Relaxed point defects in K2PtP2 (Cmcm)

Each is one defect in a periodic cell, named by the atoms that it adds and removes. Nearby atoms may have rearranged, and its site needn't be the most stable one. Unless it was free, the lattice is the bulk crystal's, which may come from another functional.

Pt in place of one K atom (K19P20Pt11, charge -1), relaxed in r2SCAN+rVV10:
50
Lattice="-3.1108 6.9657 5.9352 -3.1108 -6.9657 5.9352 12.443 0 5.9352" pbc="T T T"
Pt 0.022 0.02 3.005
K 3.128 1.084 4.32
P 5.157 -1.544 4.422
K -0.061 2.983 4.416
P -1.045 -1.465 4.564
P 1.114 -1.453 4.556
Pt 6.163 0.039 5.923
Pt 0.009 0.148 5.976
P 1.978 -5.484 7.437
P -2.027 -5.426 7.412
K 6.225 -2.814 7.442
K 9.985 -1.726 7.419
K -3.101 -1.016 7.419
K 3.102 -0.948 7.423
P 7.341 1.517 7.401
P 11.344 1.515 7.424
P 5.162 1.646 7.399
Pt -3.122 2.439 7.4
K 3.107 4.155 7.401
K -0.684 5.207 7.407
K 0.032 -2.868 7.456
P -1.089 1.565 7.465
P 1.093 1.737 7.469
Pt 3.188 -6.933 8.92
Pt -0.012 0.105 8.936
Pt 6.166 0.055 8.895
K 9.321 1.079 10.249
P -5.135 -1.43 10.262
K 6.305 2.983 10.33
P 8.26 5.486 10.294
K 3.108 -4.012 10.382
K 9.399 -3.985 10.392
P -1.012 -1.515 10.39
P 1.171 -1.461 10.367
P 5.079 -1.49 10.387
P 7.261 -1.512 10.377
K 3.114 1.29 10.391
K -0.071 2.98 10.428
P 4.223 5.445 10.43
K 6.22 -5.86 10.502
K -3.079 1.096 10.511
Pt 6.226 0.093 11.823
Pt 0.077 0.056 11.873
K 6.221 -2.866 13.326
K 3.124 -0.966 13.345
P 7.289 1.562 13.291
P 5.106 1.715 13.281
P 1.044 1.658 13.375
Pt 6.21 0.144 14.788
Pt 6.213 0.028 17.761

Pt in place of one K atom (K19P20Pt11, charge -3), loosely relaxed in r2SCAN+rVV10:
50
Lattice="-3.1108 6.9657 5.9352 -3.1108 -6.9657 5.9352 12.443 0 5.9352" pbc="T T T"
Pt -0.115 0.008 2.959
Pt 6.077 0.005 2.989
P 1.033 -1.519 4.446
P 5.045 -1.581 4.497
P -1.161 -1.438 4.53
K 3.076 1.124 4.508
K -0.053 2.875 4.582
Pt 6.142 0.016 5.923
Pt 12.347 -0.012 5.903
Pt -0.039 0.017 6.018
Pt -2.679 0.508 6.977
P 7.291 1.627 7.328
P -2.147 -5.402 7.383
P 1.849 -5.417 7.424
K 6.222 -3.011 7.426
K -0.28 -2.829 7.435
K 9.245 -1.052 7.371
P 11.232 1.508 7.372
P 5.115 1.641 7.373
K -3.174 3.911 7.433
K 3.159 -1.254 7.452
P 1.395 1.364 7.484
K 3.055 4.05 7.514
K -0.128 5.883 7.453
P -0.837 1.621 7.653
Pt 6.172 0.09 8.847
Pt 0.23 -0.034 9.035
K 9.167 1.362 10.03
K 9.353 -4.106 10.077
K 6.155 -5.913 10.232
K -3.136 0.794 10.229
K 3.127 -4.062 10.343
P 5.104 -1.552 10.251
P 7.272 -1.499 10.257
P -5.266 -1.649 10.429
P -1.056 -1.629 10.429
P 4.115 5.419 10.381
P 8.123 5.361 10.427
K -0.103 2.907 10.489
P 1.112 -1.644 10.57
K 3.057 1.005 10.559
K 6.104 2.868 10.652
Pt -0.093 -0.024 11.932
Pt 6.131 -0.028 11.85
K 8.079 -2.245 13.273
K 3.42 -1.708 13.344
P 7.625 1.112 13.32
P 4.664 1.177 13.36
P 0.958 1.538 13.391
Pt 6.141 -0.081 14.797

Pt in place of one K atom (K19P20Pt11, charge -2, atomic moments summing to 0.5 μB), relaxed in r2SCAN+rVV10:
50
Lattice="-3.1108 6.9657 5.9352 -3.1108 -6.9657 5.9352 12.443 0 5.9352" pbc="T T T"
Pt 0.038 0.069 3.018
K 3.125 1.128 4.35
P 5.15 -1.517 4.417
P 1.138 -1.439 4.542
K -0.09 3.001 4.474
P -1.025 -1.43 4.577
Pt 6.148 0.062 5.922
Pt 0.078 0.17 5.994
P 1.943 -5.487 7.428
P -2.03 -5.389 7.402
K 6.25 -2.805 7.438
K 10.141 -1.818 7.426
K -3.098 -1.05 7.418
K 3.149 -0.996 7.429
P 7.371 1.507 7.404
P 11.342 1.549 7.43
P 5.183 1.679 7.407
Pt -3.113 2.292 7.407
K 3.088 4.159 7.406
K -0.799 5.149 7.399
K 0.049 -2.844 7.451
P -1.048 1.555 7.483
P 1.225 1.67 7.509
Pt 3.192 -6.906 8.914
Pt 0.028 0.1 8.949
Pt 6.163 0.071 8.897
P -5.159 -1.4 10.247
K 9.421 -3.959 10.344
K 9.31 1.052 10.254
P 8.232 5.507 10.297
K 3.116 -4.008 10.381
P -1.013 -1.529 10.392
P 1.175 -1.489 10.406
P 5.072 -1.503 10.361
P 7.26 -1.52 10.376
K 3.111 1.258 10.384
K -0.068 2.988 10.395
K 6.284 2.991 10.359
P 4.217 5.469 10.427
K 6.222 -5.835 10.481
K -3.077 1.069 10.509
Pt 9.31 -6.893 11.813
Pt 6.195 0.1 11.815
Pt 0.068 0.069 11.87
P 4.98 1.659 13.249
K 6.201 -2.841 13.329
K 3.084 -0.998 13.337
P 7.261 1.56 13.281
P 1.02 1.692 13.36
Pt 6.141 0.174 14.771

Pt in place of one P atom (K20P19Pt11, charge +1), relaxed in r2SCAN+rVV10:
50
Lattice="-3.1108 6.9657 5.9352 -3.1108 -6.9657 5.9352 12.443 0 5.9352" pbc="T T T"
Pt 0.076 0.044 2.888
Pt 5.921 0.043 2.987
P 0.991 -1.643 4.423
P -1.129 -1.324 4.381
K 0.112 2.903 4.404
P 5.203 -1.647 4.511
K 3.078 0.947 4.588
Pt 0.091 0.032 5.904
Pt 6.236 0.012 5.955
P -3.395 -5.222 7.339
K -3.047 -1.193 7.336
P -1.087 1.567 7.339
P 1.284 -5.863 7.429
Pt -1.001 -5.579 7.374
K 6.117 -2.972 7.442
K 9.381 -0.926 7.428
P 1.089 1.587 7.446
P 7.313 1.568 7.44
K -3.231 4.026 7.435
K 3.176 4.091 7.433
K -0.107 5.247 7.371
P 3.354 -5.078 7.476
K 0.243 -2.777 7.464
K 3.166 -1.089 7.499
P 5.14 1.528 7.481
Pt 6.274 -0.013 8.927
Pt -0.074 0.059 8.905
K -3.149 0.906 10.205
K 9.521 -4.008 10.293
P -5.222 -1.739 10.346
K 3.154 1.195 10.341
K -0.057 2.922 10.337
P 4.245 5.595 10.318
K 6.233 -5.691 10.402
P -0.995 -1.606 10.375
P 5.153 -1.594 10.374
P 7.329 -1.577 10.396
K 9.287 1.225 10.447
K 6.185 2.976 10.406
K 2.958 -3.972 10.536
P 1.148 -1.299 10.466
P 8.206 5.511 10.47
Pt -6.101 0.002 11.853
Pt 6.184 -0.049 11.879
Pt -0.239 0.071 11.908
K 6.395 -3.014 13.312
P 7.296 1.473 13.342
K 3.004 -0.944 13.362
P 5.119 1.511 13.373
Pt 6.189 -0.068 14.839

Pt in place of one P atom (K20P19Pt11, charge -1, atomic moments summing to 1.1 μB), loosely relaxed in r2SCAN+rVV10:
50
Lattice="-3.1108 6.9657 5.9352 -3.1108 -6.9657 5.9352 12.443 0 5.9352" pbc="T T T"
Pt -0.225 -0.107 2.86
Pt 6.221 -0.001 2.977
K 3.048 1.11 4.303
K 0.056 2.907 4.344
P 1.06 -1.612 4.374
P -1.104 -1.508 4.503
P 5.11 -1.521 4.463
Pt 0.111 0.02 5.875
Pt 6.211 0.023 5.938
P 2.1 -5.377 7.437
Pt -1.994 -5.079 7.371
K 6.24 -2.917 7.441
K 0.211 -2.829 7.413
K -3.005 -1.21 7.437
K 9.27 -1.165 7.403
K 3.162 -1.053 7.387
P 11.269 1.438 7.361
P -1.032 1.524 7.364
P 1.144 1.572 7.381
P 5.117 1.577 7.421
P 7.301 1.575 7.416
K -3.068 3.974 7.405
K 3.094 4.09 7.4
K -0.116 5.993 7.369
Pt 0.052 0.039 8.893
Pt 6.22 0.023 8.903
P 8.225 5.36 10.298
K 6.216 -5.881 10.418
K 9.357 -4.069 10.443
K 3.098 -4.041 10.378
P -5.145 -1.648 10.385
P -1.052 -1.479 10.391
P 1.125 -1.507 10.406
P 5.139 -1.54 10.384
P 7.316 -1.539 10.367
K 3.126 1.134 10.406
K 9.337 1.143 10.353
K 0.007 2.919 10.356
K 6.214 2.908 10.399
P 4.178 5.403 10.412
K -3.161 1.098 10.46
Pt 0.033 0.049 11.883
Pt 6.246 -0.021 11.888
Pt 9.153 6.837 11.885
K 6.315 -2.964 13.353
K 3.161 -1.145 13.365
P 1.19 1.526 13.399
P 5.194 1.548 13.382
P 7.375 1.496 13.369
Pt 6.28 -0.023 14.861

Pt in place of one P atom (K20P19Pt11, charge -3), relaxed in r2SCAN+rVV10:
50
Lattice="-3.1108 6.9657 5.9352 -3.1108 -6.9657 5.9352 12.443 0 5.9352" pbc="T T T"
Pt 5.952 0.086 2.929
Pt -0.116 0.077 3.004
K 0.14 2.929 4.389
P 0.973 -1.54 4.522
P 5.108 -1.547 4.468
P -1.218 -1.413 4.516
K 3.068 1.007 4.555
Pt 6.242 0.075 5.867
Pt -0.018 0.106 5.983
P -3.389 -5.223 7.342
P 7.309 1.655 7.34
P 1.208 -5.862 7.432
Pt -1.071 -5.821 7.429
K 6.213 -2.957 7.382
K -0.109 -2.877 7.42
K -3.045 -1.112 7.396
K 9.392 -0.807 7.35
P 5.141 1.601 7.37
K 3.194 4.155 7.429
K 3.078 -1.005 7.479
P -1.077 1.68 7.463
P 1.101 1.664 7.463
K -3.231 4.153 7.468
K -0.062 5.18 7.47
Pt 6.256 0.064 8.841
Pt 0.022 0.145 8.972
K 3.012 -4.002 10.13
K 6.186 -5.879 10.159
K 9.424 -4.049 10.284
P -5.169 -1.729 10.336
P 5.166 -1.509 10.313
P 7.348 -1.518 10.286
K -3.169 0.968 10.297
P 4.17 5.44 10.344
P -1.069 -1.496 10.372
P 1.098 -1.415 10.448
K 9.369 1.292 10.429
K 6.178 2.941 10.389
P 8.195 5.389 10.35
K 3.042 1.185 10.565
K -0.154 2.964 10.717
Pt 6.263 -0.021 11.83
Pt -0.247 0.092 11.951
K 6.499 -3.048 13.289
K 3.217 -1.221 13.31
P 5.22 1.531 13.334
P 7.416 1.464 13.337
P 1.243 1.405 13.384
Pt 6.222 -0.087 14.786
Pt 6.196 0.012 17.7

Pt in place of one P atom (K20P19Pt11, charge -2, atomic moments summing to 0.7 μB), relaxed in r2SCAN+rVV10:
50
Lattice="-3.1108 6.9657 5.9352 -3.1108 -6.9657 5.9352 12.443 0 5.9352" pbc="T T T"
Pt -0.058 0.051 2.972
K 0.122 2.913 4.394
P 0.966 -1.562 4.514
P 5.104 -1.553 4.459
P -1.203 -1.377 4.497
K 3.068 1.004 4.56
Pt 6.218 0.079 5.858
Pt 0.026 0.093 5.982
P -3.436 -5.227 7.342
P 7.307 1.648 7.331
Pt -1.08 -5.784 7.419
P 1.203 -5.841 7.432
K 6.215 -2.952 7.384
K -0.087 -2.843 7.444
K -3.052 -1.112 7.381
K 9.396 -0.807 7.355
P 5.14 1.598 7.38
P -1.073 1.668 7.442
K 3.189 4.134 7.423
K 3.102 -1.003 7.504
P 1.102 1.646 7.486
K -3.232 4.11 7.472
K -0.062 5.183 7.475
Pt 2.853 -6.89 8.845
Pt 6.268 0.064 8.841
Pt -0.032 0.14 8.982
K 3.005 -3.997 10.125
K 6.185 -5.846 10.157
K 9.44 -4.046 10.293
P -5.198 -1.743 10.343
P 5.166 -1.507 10.312
P 7.347 -1.521 10.29
K -3.174 0.955 10.292
P 4.161 5.486 10.313
P -1.085 -1.515 10.388
K 9.358 1.281 10.419
K 6.172 2.954 10.383
P 8.187 5.441 10.372
P 1.078 -1.395 10.463
K 3.049 1.178 10.558
K -0.143 2.952 10.728
Pt 6.257 -0.018 11.83
Pt -0.238 0.087 11.959
K 6.486 -3.032 13.263
K 3.215 -1.218 13.3
P 5.226 1.531 13.339
P 7.418 1.457 13.334
P 1.257 1.394 13.378
Pt 6.23 -0.083 14.794
Pt 6.241 -0.018 17.745

P in place of one K atom (K19P21Pt10, charge -2), loosely relaxed in r2SCAN+rVV10:
50
Lattice="-3.1108 6.9657 5.9352 -3.1108 -6.9657 5.9352 12.443 0 5.9352" pbc="T T T"
Pt 0.06 0.13 3.013
P 1.132 -1.509 4.429
P 5.065 -1.5 4.416
P -1.032 -1.438 4.507
K 3.041 1.212 4.482
K -0.266 3.016 4.643
Pt 6.08 0.055 5.918
Pt 0.082 0.046 5.963
P 1.899 -5.39 7.425
P -2.109 -5.284 7.399
K 6.406 -2.82 7.397
K 10.794 -2.109 7.395
K 3.179 -1.28 7.373
K -3.194 -0.813 7.409
P 7.269 1.536 7.408
P 11.273 1.53 7.436
P 5.084 1.634 7.412
K -0.328 5.775 7.386
K -0.064 -2.852 7.465
P -0.878 1.395 7.505
P -2.175 2.958 7.523
K 2.966 4.076 7.49
P 1.348 1.367 7.572
Pt 3.069 -6.889 8.906
Pt 6.084 0.038 8.876
Pt -0.03 -0.066 9.035
P -5.076 -1.246 10.216
P 7.293 -1.507 10.309
K 9.285 1.102 10.285
K -0.055 2.956 10.252
K 6.177 2.993 10.295
P 8.327 5.485 10.264
K 3.101 -4.031 10.397
K 9.34 -3.942 10.351
P 5.113 -1.587 10.358
K 3.033 1.026 10.371
K -3.075 1.345 10.35
P 4.131 5.483 10.386
P -1.143 -1.566 10.512
K 6.183 -5.95 10.585
P 1.042 -1.651 10.578
Pt 9.359 -6.822 11.785
Pt 6.213 0.026 11.779
Pt -0.058 0.047 11.93
P 4.815 1.446 13.146
P 6.979 1.773 13.205
K 6.198 -2.858 13.327
K 2.961 -1.117 13.395
P 0.968 1.699 13.357
Pt 6.09 0.162 14.712

P in place of one K atom (K19P21Pt10, charge -4), loosely relaxed in r2SCAN+rVV10:
50
Lattice="-3.1108 6.9657 5.9352 -3.1108 -6.9657 5.9352 12.443 0 5.9352" pbc="T T T"
Pt 0.044 -0.037 2.927
K -0.017 3.008 4.343
P -0.815 -1.638 4.441
P 1.347 -1.467 4.352
P 5.124 -1.465 4.478
K 3.141 1.256 4.564
Pt 0.152 0.06 5.91
Pt 6.281 0.121 5.912
Pt -3.095 6.893 5.946
P -1.992 -5.469 7.366
P 1.842 -5.324 7.446
K 6.226 -2.885 7.368
K -0.47 -2.734 7.405
K 3.141 -1.131 7.361
K 9.326 -1.044 7.419
P 1.407 1.508 7.403
P 11.383 1.501 7.4
P 5.275 1.742 7.382
P 7.47 1.656 7.375
K -3.112 3.785 7.429
P -3.117 -0.688 7.497
P -1.461 0.755 7.466
K 3.124 4.091 7.462
K 0.023 5.867 7.459
Pt 6.272 0.122 8.833
Pt 3.046 -6.849 8.911
Pt 0.227 0.01 8.921
K 6.161 -5.688 10.242
P 4.965 -1.405 10.17
K -0.044 2.88 10.226
P 7.12 -1.567 10.309
K -3.159 0.716 10.313
K 9.366 -4.004 10.389
K 3.081 -3.932 10.361
P -0.812 -1.604 10.424
K 3.138 1.293 10.378
P 4.194 5.496 10.352
K 6.28 2.888 10.523
P 7.939 5.521 10.5
P 1.329 -1.353 10.621
K 9.381 0.713 10.553
Pt 6.058 0.013 11.841
Pt -0.067 0.117 11.923
K 6.705 -2.758 13.3
P 4.802 1.476 13.332
K 3.095 -1.158 13.403
P 7.68 0.761 13.375
P 0.928 1.742 13.368
Pt 6.016 0.018 14.843
P 6.975 -1.708 16.289

P in place of one Pt atom (K20P21Pt9, charge -1), relaxed in r2SCAN+rVV10:
50
Lattice="-3.1108 6.9657 5.9352 -3.1108 -6.9657 5.9352 12.443 0 5.9352" pbc="T T T"
Pt 6.2 0.002 2.997
Pt 0.032 0.209 2.951
P -1.043 -1.448 4.324
P 1.134 -1.393 4.383
P 5.073 -1.535 4.47
K 3.085 1.267 4.476
K 0.044 2.989 4.696
Pt -0.044 0.013 5.942
Pt 6.193 0.014 5.932
P 11.414 1.447 7.197
P 2.072 -5.386 7.438
K 0.135 -2.85 7.352
K 6.28 -2.923 7.43
K -3.088 -1.325 7.419
K 3.126 -1.062 7.408
P 5.083 1.587 7.389
P 7.254 1.611 7.378
K -3.102 4.054 7.38
K -0.155 6.149 7.427
K 9.317 -1.012 7.464
P -1.132 1.466 7.497
P 1.049 1.528 7.478
K 3.024 4.068 7.482
P -2.145 -4.801 7.691
Pt 6.213 0.057 8.87
Pt 0.006 -0.039 8.961
P 10.053 4.648 10.026
K 6.199 -5.868 10.313
P 5.15 -1.534 10.315
P 7.335 -1.483 10.323
K 9.437 -4.07 10.381
K 3.122 -4.036 10.363
K -3.293 0.772 10.352
K 3.109 1.136 10.431
K 9.408 1.228 10.361
K -0.124 2.924 10.37
K 6.311 2.939 10.41
P 4.142 5.381 10.414
P 1.129 -1.559 10.453
P -1.041 -1.542 10.491
P 8.149 5.528 10.572
Pt 6.196 -0.005 11.85
Pt 0.072 0.023 11.922
K 6.278 -3.052 13.009
K 3.129 -1.208 13.362
P 7.343 1.371 13.435
P 5.167 1.47 13.445
P 1.14 1.559 13.42
Pt 6.168 -0.246 14.82
P 6.228 -0.025 17.744

P in place of one Pt atom (K20P21Pt9, charge -3), relaxed in r2SCAN+rVV10:
50
Lattice="-3.1108 6.9657 5.9352 -3.1108 -6.9657 5.9352 12.443 0 5.9352" pbc="T T T"
Pt 6.173 -0.031 3.03
Pt 0.05 0.215 3.017
P -0.981 -1.48 4.368
P 5.08 -1.611 4.492
P 1.236 -1.339 4.468
K 3.132 1.279 4.542
K -0.007 3.035 4.749
P -3.053 6.901 5.907
Pt 6.186 -0.063 5.972
Pt -0.058 0.02 5.986
P 11.457 1.385 7.205
K -3.099 -1.305 7.267
K 0.135 -2.847 7.391
P 7.29 1.543 7.375
P 5.119 1.579 7.399
K -3.145 4.052 7.407
P 2.078 -5.382 7.483
K 3.124 -1.018 7.522
K 9.331 -1.036 7.523
P -1.161 1.502 7.516
P 1.025 1.557 7.526
K 3.052 4.058 7.476
K -0.121 6.199 7.502
K 6.286 -2.945 7.647
P -2.16 -4.762 7.766
Pt 6.247 -0.047 8.899
Pt -0.03 -0.035 8.985
P 9.932 4.574 9.877
K 6.157 -5.914 10.284
K 9.435 -4.088 10.344
P 4.746 -1.316 10.298
P 7.734 -1.322 10.299
K -3.37 0.697 10.257
K 9.467 1.286 10.333
K 3.129 -4.003 10.397
K 3.062 1.358 10.445
K -0.186 2.918 10.426
K 6.399 2.911 10.355
P 4.148 5.335 10.427
P 1.082 -1.558 10.453
P -1.129 -1.514 10.525
P 8.16 5.606 10.557
Pt 6.24 -0.093 11.747
Pt 0.086 0.012 11.944
K 6.298 -3.087 12.753
K 3.155 -1.213 13.186
P 5.178 1.451 13.344
P 7.358 1.351 13.357
P 1.145 1.518 13.454
Pt 6.095 -0.328 14.665

P in place of one Pt atom (K20P21Pt9, charge -5), relaxed in r2SCAN+rVV10:
50
Lattice="-3.1108 6.9657 5.9352 -3.1108 -6.9657 5.9352 12.443 0 5.9352" pbc="T T T"
Pt 6.215 0.006 3.027
Pt 0.03 0.199 2.996
P -1.016 -1.472 4.374
P 1.23 -1.359 4.433
P 5.092 -1.582 4.506
K 3.13 1.247 4.546
K 0.007 2.999 4.757
P -3.097 6.92 5.906
Pt -0.062 0.019 5.984
Pt 6.152 -0.011 5.993
K -3.065 -1.416 7.247
P 11.444 1.447 7.218
K 0.142 -2.843 7.38
P 5.149 1.645 7.443
P 7.323 1.563 7.397
K -3.166 4.012 7.397
P 1.963 -5.427 7.484
K 3.154 -1.004 7.536
K 9.359 -0.997 7.516
P -1.217 1.463 7.501
P 1.092 1.511 7.526
K 3.024 4.057 7.502
K -0.184 6.167 7.454
K 6.293 -2.958 7.636
P -2.127 -4.797 7.754
Pt 6.275 -0.023 8.927
Pt -0.064 -0.023 8.985
P 10.046 4.665 9.907
K 6.206 -5.893 10.177
K 9.434 -4.112 10.194
K -3.353 0.676 10.237
P 4.783 -1.319 10.313
P 7.747 -1.331 10.302
K 3.143 -3.983 10.369
K 9.449 1.298 10.447
K -0.162 2.927 10.383
P -1.131 -1.552 10.521
P 1.08 -1.557 10.465
K 3.057 1.303 10.515
K 6.341 2.914 10.524
P 4.168 5.393 10.452
P 8.177 5.591 10.49
Pt 6.271 -0.014 11.771
Pt 0.041 0.032 11.932
K 6.278 -3.015 12.795
K 3.1 -1.292 13.212
P 4.896 1.335 13.307
P 7.627 1.248 13.354
P 1.101 1.565 13.413
Pt 6.127 -0.22 14.642

P in place of one Pt atom (K20P21Pt9, charge -7), loosely relaxed in r2SCAN+rVV10:
50
Lattice="-3.1108 6.9657 5.9352 -3.1108 -6.9657 5.9352 12.443 0 5.9352" pbc="T T T"
Pt -0.004 0.231 3.054
P 5.084 -1.518 4.431
P -0.986 -1.467 4.461
P 1.222 -1.293 4.5
K 3.162 1.247 4.553
K 0.058 3.031 4.864
Pt 6.194 0.016 5.915
Pt -0.017 0.137 6.076
P 11.365 1.394 7.233
K -3.149 -1.367 7.342
P 7.394 1.528 7.368
P 5.187 1.601 7.412
K -3.137 4.041 7.445
K 3.076 4.117 7.445
P 1.67 -5.47 7.478
K 0.069 -2.784 7.47
K 3.2 -1.184 7.488
K 9.338 -1.043 7.521
P 1.473 1.41 7.494
K -0.204 6.037 7.507
K 6.273 -2.973 7.554
P -1.53 1.314 7.56
P -2.187 -4.83 7.731
Pt 3.082 -6.838 8.885
Pt 6.282 -0.059 8.884
Pt 0.035 0.147 8.972
P 9.976 4.575 9.908
K 6.164 -5.933 10.203
K 3.103 -3.956 10.21
K 9.436 -4.087 10.348
P 4.764 -1.289 10.313
P 7.781 -1.337 10.3
K 6.321 2.876 10.339
K -3.301 0.821 10.372
K 3.014 1.308 10.437
K -0.144 2.979 10.387
P 4.156 5.356 10.381
P 1.038 -1.5 10.477
P -1.155 -1.43 10.465
K 9.481 1.263 10.489
P 8.121 5.535 10.522
Pt 6.289 -0.079 11.756
Pt -0.036 0.185 11.929
K 6.281 -3.074 12.753
K 3.184 -1.329 13.159
P 5.147 1.437 13.341
P 1.498 1.31 13.388
P 7.354 1.387 13.407
Pt 6.115 -0.325 14.688
P 6.187 -0.043 17.741

One P vacancy (K40P39Pt20, charge +1), relaxed in r2SCAN+rVV10:
99
Lattice="0 13.9315 0 3.1108 6.9657 -11.8703 -15.5538 6.9657 0" pbc="T T T"
Pt -0.018 13.913 -11.851
Pt -3.096 20.896 -11.867
Pt 3.09 7.031 -11.813
P -2.009 8.521 -10.386
P 2.484 8.678 -10.4
K -6.239 10.998 -10.402
K 0.094 10.961 -10.363
K -3.136 12.79 -10.386
K -9.376 12.854 -10.402
P -1.128 15.439 -10.368
P -7.401 15.464 -10.399
P -5.222 15.504 -10.399
P 1.047 15.479 -10.367
K -9.604 17.841 -10.412
K -3.099 17.972 -10.377
K -6.249 19.712 -10.398
K -12.495 19.814 -10.383
K 0.019 19.885 -10.384
P -10.418 22.392 -10.417
P -8.242 22.385 -10.418
P -4.184 22.431 -10.382
K -12.431 24.92 -10.395
Pt -12.485 13.998 -8.974
Pt -6.261 13.931 -8.92
Pt -0.024 13.92 -8.874
Pt -9.33 20.832 -8.939
Pt -3.092 20.902 -8.894
K -9.32 9.849 -7.466
P -11.371 12.343 -7.511
P -5.145 12.398 -7.453
P -13.513 12.472 -7.452
K -6.221 8.043 -7.437
K -0.033 8.129 -7.384
K -3.141 9.884 -7.407
P -7.318 12.365 -7.421
P -1.087 12.37 -7.38
P 1.088 12.395 -7.387
K -3.116 15.035 -7.415
K -6.205 16.847 -7.432
K -12.464 16.865 -7.353
K 0.036 16.861 -7.42
P -10.415 19.303 -7.438
P -8.24 19.312 -7.443
P -4.168 19.356 -7.408
P -1.993 19.356 -7.409
K -12.413 21.974 -7.431
K -9.286 15.025 -7.34
Pt -12.321 13.931 -5.988
Pt -9.322 20.868 -5.967
Pt -3.088 6.965 -5.919
Pt -6.214 13.919 -5.945
Pt -0.018 13.923 -5.897
K -0.001 5.855 -4.461
P -10.413 8.494 -4.492
P -8.239 8.484 -4.487
K -12.405 10.999 -4.488
K -6.212 10.996 -4.46
P -13.48 15.446 -4.498
P -7.304 15.458 -4.451
P -5.129 15.471 -4.47
P 1.126 15.481 -4.462
K -9.308 17.965 -4.453
K -3.095 17.972 -4.45
K -12.408 19.767 -4.477
K -6.208 19.772 -4.458
P -4.195 8.503 -4.445
P -2.019 8.521 -4.424
K 0.04 10.993 -4.437
K -9.293 12.77 -4.432
K -3.11 12.809 -4.447
P -11.304 15.444 -4.437
P -1.051 15.461 -4.39
Pt -9.324 6.954 -2.991
Pt -3.116 6.965 -2.952
Pt -12.446 13.884 -3.003
Pt -6.198 13.925 -2.97
Pt 0.121 13.935 -2.923
K -0.033 2.942 -1.562
K -12.405 8.072 -1.575
P -8.262 5.436 -1.477
P -4.196 5.402 -1.474
P -2.022 5.426 -1.472
K 0.017 8.039 -1.49
K -6.221 8.059 -1.48
K -9.313 9.875 -1.505
K -3.081 9.894 -1.451
P -13.526 12.332 -1.52
P -11.351 12.343 -1.51
P -7.276 12.376 -1.48
P -5.101 12.391 -1.48
P -1.062 12.467 -1.462
K -9.321 15.006 -1.475
K -3.147 15.091 -1.511
K -12.421 16.808 -1.495
K -6.253 16.854 -1.481
P -10.436 19.34 -1.509
P -14.474 19.302 -1.406
Pt -9.378 6.973 -0.014
Pt -12.447 13.867 -0.024
